Relaxed structures: P21/c MoO2(10-1) on C2/m Ca3V2O8(100)

3 cells of MoO2(10-1) on 2 of Ca3V2O8(100), with [101] along [010]; the film is strained by −1.5% and −3.6% in the plane and +3.4% along its normal. The learned potential PET-MAD placed the film on the substrate, for up to three pairs of terminations. DFT then relaxed up to 6 Å on each side of the interface, with the rest of the substrate held and the rest of the film rigid, and the same atoms of each slab alone.

The interface (30 Ca, 30 Mo, 140 O and 20 V atoms), relaxed in r2SCAN+rVV10:
220
Lattice="5.4834 0 0 0 14.0708 0 0 0 48" pbc="T T F"
O 2.097 4.153 6.598
O 2.097 11.188 6.598
O 2.01 1.525 7.346
Ca 0.077 4.885 7.32
O 2.01 8.56 7.346
Ca 0.077 11.92 7.32
V 2.572 3.038 7.77
V 2.572 10.073 7.77
O 4.307 3.152 8.146
O 4.307 10.187 8.146
O 4.167 6.466 8.388
O 4.167 13.502 8.388
O 1.269 6.131 8.812
O 1.269 13.166 8.812
Ca 0.233 1.307 8.851
Ca 0.233 8.342 8.851
O 1.573 3.381 9.166
O 1.573 10.416 9.166
V 2.831 6.451 9.461
V 2.831 13.487 9.461
O 2.695 0.863 10.333
O 2.695 7.898 10.333
Ca 0.07 4.714 10.5
Ca 0.07 11.75 10.5
O 3.135 5.219 10.618
O 3.135 12.254 10.618
O 5.306 2.42 10.925
O 5.306 9.456 10.925
Ca 2.814 2.927 11.264
Ca 2.814 9.962 11.264
O 0.067 6.73 11.436
O 0.067 13.765 11.436
V 0 1.21 12.136
V 0 8.246 12.136
O 1.403 4.289 12.806
O 4.081 4.289 12.806
O 1.403 11.324 12.806
O 4.081 11.324 12.806
Ca 2.742 6.346 12.957
Ca 2.742 13.381 12.957
O 1.403 1.368 13.109
O 4.081 1.368 13.109
O 1.403 8.403 13.109
O 4.081 8.403 13.109
V 0 4.446 13.778
V 0 11.482 13.778
O 0 5.962 14.522
O 0 12.998 14.522
Ca 2.742 2.64 14.62
Ca 2.742 9.676 14.62
O 0 3.215 14.973
O 0 10.251 14.973
O 2.742 0.326 15.201
O 2.742 7.361 15.201
Ca 0 0.901 15.555
Ca 0 7.936 15.555
O 2.742 4.614 15.652
O 2.742 11.65 15.652
V 2.742 6.13 16.396
V 2.742 13.166 16.396
O 1.339 2.173 17.066
O 4.144 2.173 17.066
O 1.339 9.209 17.066
O 4.144 9.209 17.066
Ca 0 4.231 17.217
Ca 0 11.266 17.217
O 1.339 6.288 17.369
O 4.144 6.288 17.369
O 1.339 13.324 17.369
O 4.144 13.324 17.369
V 2.742 2.331 18.038
V 2.742 9.366 18.038
O 2.742 3.847 18.782
O 2.742 10.882 18.782
Ca 0 0.525 18.88
Ca 0 7.56 18.88
O 2.742 1.1 19.233
O 2.742 8.135 19.233
O 0 5.246 19.461
O 0 12.281 19.461
Ca 2.742 5.821 19.815
Ca 2.742 12.856 19.815
O 0 2.499 19.912
O 0 9.535 19.912
V 0 4.015 20.656
V 0 11.05 20.656
O 1.403 0.058 21.326
O 4.081 0.058 21.326
O 1.403 7.093 21.326
O 4.081 7.093 21.326
Ca 2.742 2.115 21.477
Ca 2.742 9.151 21.477
O 1.403 4.173 21.628
O 4.081 4.173 21.628
O 1.403 11.208 21.628
O 4.081 11.208 21.628
V 0.009 0.286 22.285
V 0.007 7.334 22.275
O 5.47 1.869 22.821
O 0.057 8.9 22.825
Ca 2.61 5.721 23.056
Ca 2.799 12.784 23.114
O 2.725 1.015 23.578
O 0.175 6.174 23.567
O 0.057 13.21 23.597
Ca 5.354 3.837 23.837
O 2.824 7.857 23.803
O 2.55 10.552 23.896
Ca 0.204 10.836 23.962
O 2.267 3.64 24.114
V 2.647 2.129 24.848
V 2.879 9.191 24.889
O 4.516 9.455 25.41
O 3.3 12.971 25.387
O 4.219 2.236 25.541
O 4.349 4.943 25.704
Ca 0.196 7.24 25.69
Ca 5.178 0.097 25.825
O 1.522 9.112 25.913
O 1.415 1.727 25.965
O 1.566 5.383 26.422
O 0.906 12.285 26.403
O 3.526 7.266 26.568
V 3.221 5.67 26.791
V 2.599 12.458 26.866
Ca 0.273 3.45 27.003
O 3.208 10.968 27.129
Ca 5.478 10.35 27.34
O 3.626 13.731 27.903
O 3.795 5.195 28.41
O 1.896 8.241 28.721
O 4.818 8.427 28.67
O 1.828 3.307 28.799
O 4.787 2.617 28.905
O 1.892 12.303 28.951
O 4.852 11.72 29.169
Mo 3.592 13.162 29.743
Mo 3.571 3.856 29.816
Mo 3.353 8.464 29.992
Mo 0.519 12.919 30.131
Mo 0.513 3.584 30.155
Mo 0.601 8.41 30.158
O 2.065 0.095 30.718
O 2.035 4.774 30.845
O 4.745 0.182 30.945
O 1.988 9.598 30.863
O 4.69 9.588 30.926
O 4.742 4.808 31.086
O 3.339 2.496 31.313
O 3.345 7.166 31.307
O 0.585 7.06 31.44
O 3.364 11.969 31.427
O 0.559 2.385 31.534
O 0.545 11.858 31.641
Mo 2.119 1.323 32.364
Mo 2.109 6.009 32.409
Mo 4.517 1.379 32.485
Mo 4.539 6.082 32.529
Mo 2.132 10.796 32.459
Mo 4.521 10.815 32.548
O 0.602 0.335 33.365
O 0.608 5.072 33.423
O 0.592 9.757 33.39
O 3.271 0.235 33.524
O 3.283 4.969 33.578
O 3.283 9.644 33.556
O 1.941 7.317 33.848
O 1.949 2.603 33.854
O 1.944 11.976 33.92
O 4.62 2.705 34.006
O 4.624 7.42 34.007
O 4.608 12.074 34.046
Mo 0.677 3.753 34.888
Mo 0.677 8.443 34.888
Mo 0.677 13.133 34.888
Mo 3.122 3.681 35.035
Mo 3.122 8.371 35.035
Mo 3.122 13.061 35.035
O 4.66 0.014 35.937
O 4.66 4.704 35.937
O 4.66 9.394 35.937
O 1.865 0.1 36.087
O 1.865 4.79 36.087
O 1.865 9.48 36.087
O 0.539 2.462 36.369
O 0.539 7.152 36.369
O 0.539 11.842 36.369
O 3.205 2.368 36.524
O 3.205 7.058 36.524
O 3.205 11.748 36.524
Mo 4.745 1.328 37.385
Mo 4.745 6.018 37.385
Mo 4.745 10.709 37.385
Mo 1.717 1.377 37.502
Mo 1.717 6.067 37.502
Mo 1.717 10.758 37.502
O 3.27 0.339 38.468
O 3.27 5.03 38.468
O 3.27 9.72 38.468
O 0.445 0.25 38.571
O 0.445 4.94 38.571
O 0.445 9.63 38.571
O 4.598 2.561 38.949
O 4.598 7.251 38.949
O 4.598 11.941 38.949
O 1.825 2.596 39.133
O 1.825 7.287 39.133
O 1.825 11.977 39.133
Mo 3.284 3.766 39.849
Mo 3.284 8.456 39.849
Mo 3.284 13.146 39.849
Mo 0.351 3.718 39.983
Mo 0.351 8.409 39.983
Mo 0.351 13.099 39.983
O 1.845 4.368 40.978
O 1.845 9.059 40.978
O 1.845 13.749 40.978
O 4.502 3.793 41.32
O 4.502 8.483 41.32
O 4.502 13.173 41.32

The strained slab of P21/c MoO2(10-1) alone (30 Mo and 60 O atoms), relaxed in r2SCAN+rVV10:
90
Lattice="5.4834 0 0 0 14.0708 0 0 0 25.92" pbc="T T F"
O 4.824 3.867 6.623
O 4.824 8.557 6.623
O 4.824 13.247 6.623
O 1.964 2.818 7.09
O 1.964 7.509 7.09
O 1.964 12.199 7.09
Mo 3.454 3.692 7.872
Mo 3.454 8.382 7.872
Mo 3.454 13.072 7.872
Mo 0.546 3.627 8.084
Mo 0.546 8.317 8.084
Mo 0.546 13.007 8.084
O 1.985 0.082 8.815
O 1.985 4.772 8.815
O 1.985 9.463 8.815
O 4.684 0.158 8.974
O 4.684 4.849 8.974
O 4.684 9.539 8.974
O 3.361 2.52 9.399
O 3.361 7.21 9.399
O 3.361 11.901 9.399
O 0.527 2.384 9.504
O 0.527 7.074 9.504
O 0.527 11.764 9.504
Mo 2.091 1.35 10.418
Mo 2.091 6.041 10.418
Mo 2.091 10.731 10.418
Mo 4.526 1.384 10.523
Mo 4.526 6.074 10.523
Mo 4.526 10.764 10.523
O 0.588 0.345 11.383
O 0.588 5.035 11.383
O 0.588 9.725 11.383
O 3.258 0.247 11.559
O 3.258 4.937 11.559
O 3.258 9.628 11.559
O 1.927 2.595 11.868
O 1.927 7.285 11.868
O 1.927 11.975 11.868
O 4.605 2.686 12.022
O 4.605 7.376 12.022
O 4.605 12.066 12.022
Mo 0.664 3.735 12.887
Mo 0.664 8.425 12.887
Mo 0.664 13.115 12.887
Mo 3.11 3.662 13.035
Mo 3.11 8.353 13.035
Mo 3.11 13.043 13.035
O 4.648 4.686 13.937
O 4.648 9.376 13.937
O 4.648 14.066 13.937
O 1.853 0.082 14.087
O 1.853 4.772 14.087
O 1.853 9.462 14.087
O 0.527 2.444 14.369
O 0.527 7.134 14.369
O 0.527 11.824 14.369
O 3.193 2.349 14.524
O 3.193 7.04 14.524
O 3.193 11.73 14.524
Mo 4.732 1.31 15.385
Mo 4.732 6 15.385
Mo 4.732 10.69 15.385
Mo 1.704 1.359 15.502
Mo 1.704 6.049 15.502
Mo 1.704 10.739 15.502
O 3.258 0.321 16.468
O 3.258 5.011 16.468
O 3.258 9.702 16.468
O 0.432 0.232 16.571
O 0.432 4.922 16.571
O 0.432 9.612 16.571
O 4.585 2.543 16.949
O 4.585 7.233 16.949
O 4.585 11.923 16.949
O 1.813 2.578 17.133
O 1.813 7.268 17.133
O 1.813 11.959 17.133
Mo 3.272 3.747 17.849
Mo 3.272 8.438 17.849
Mo 3.272 13.128 17.849
Mo 0.339 3.7 17.983
Mo 0.339 8.39 17.983
Mo 0.339 13.08 17.983
O 1.833 4.35 18.978
O 1.833 9.04 18.978
O 1.833 13.73 18.978
O 4.49 3.774 19.319
O 4.49 8.465 19.319
O 4.49 13.155 19.319
